Relaxed point defects in HgZnCd4Se4Te2 (C2)

Each is one defect in a periodic cell, named by the atoms that it adds and removes. Nearby atoms may have rearranged, and its site needn't be the most stable one. Unless it was free, the lattice is the bulk crystal's, which may come from another functional.

One Cd vacancy (Cd23Hg6Se24Te12Zn6), relaxed in r2SCAN+rVV10:
71
Lattice="-4.1087 9.2501 -8.299 -4.1087 -9.2501 -8.299 -21.9495 0 -16.5796" pbc="T T T"
Te -25.444 -1.628 -27.145
Cd -23.289 -0.041 -26.281
Hg -26.014 -3.122 -24.882
Se -23.96 -4.68 -24.211
Se -24.022 1.447 -24.21
Cd -21.99 -3.078 -23.487
Cd -22.024 3.009 -23.501
Te -19.845 -4.701 -22.672
Te -19.859 1.411 -22.654
Cd -24.438 6.273 -22.066
Cd -24.423 -6.104 -22.018
Cd -17.697 -3.007 -22.026
Cd -24.613 0.058 -22.046
Se -22.447 -7.679 -21.477
Se -22.544 -1.486 -21.412
Se -22.596 4.511 -21.372
Zn -20.743 5.988 -20.848
Zn -20.663 -6.281 -20.713
Zn -20.527 -0.288 -20.74
Se -18.681 4.793 -20.173
Se -18.674 -7.665 -20.061
Se -18.528 -1.484 -20.017
Cd -16.54 0.228 -19.388
Te -14.478 -1.656 -18.768
Te -21.154 1.453 -18.84
Te -21.128 -4.588 -18.708
Cd -12.345 -0.027 -18.002
Cd -19.005 3.183 -18.028
Cd -18.938 -2.986 -17.824
Se -17.129 -4.822 -17.287
Se -17.177 7.652 -17.282
Se -17.3 1.398 -17.201
Hg -8.568 0.301 -16.692
Hg -15.362 3.008 -16.678
Hg -15.059 9.143 -16.576
Hg -15.208 -3.116 -16.46
Se -13.048 1.575 -15.994
Se -13.053 -4.591 -15.889
Se -18.99 -1.485 -15.561
Cd -11.025 -3.044 -15.205
Cd -11.041 3.138 -15.213
Te -16.561 -1.524 -14.616
Te -8.835 -4.612 -14.401
Te -8.885 1.501 -14.289
Cd -13.627 -6.072 -13.766
Cd -13.371 0.41 -13.732
Se -11.535 -7.567 -13.133
Se -11.636 -1.463 -13.136
Se -11.551 4.658 -13.091
Zn -9.566 -6.262 -12.448
Zn -9.595 -0.251 -12.431
Zn -9.591 5.986 -12.406
Se -7.664 -7.673 -11.771
Se -7.578 -1.47 -11.798
Se -7.596 4.696 -11.788
Cd -5.573 0.232 -11.191
Cd -12.442 3.073 -11.156
Cd -5.596 -6.198 -11.056
Cd -12.473 -3.018 -11.122
Te -10.282 -4.663 -10.488
Te -10.258 1.42 -10.5
Cd -8.12 -3.028 -9.7
Cd -8.196 3.184 -9.684
Se -6.175 -4.678 -8.989
Se -6.232 1.551 -8.984
Se -6.196 7.661 -9.008
Hg -4.129 3.048 -8.326
Se -8.843 -1.6 -7.581
Cd -6.916 0.072 -6.895
Te -4.825 -1.637 -6.076
Cd -1.412 -3.036 -2.842
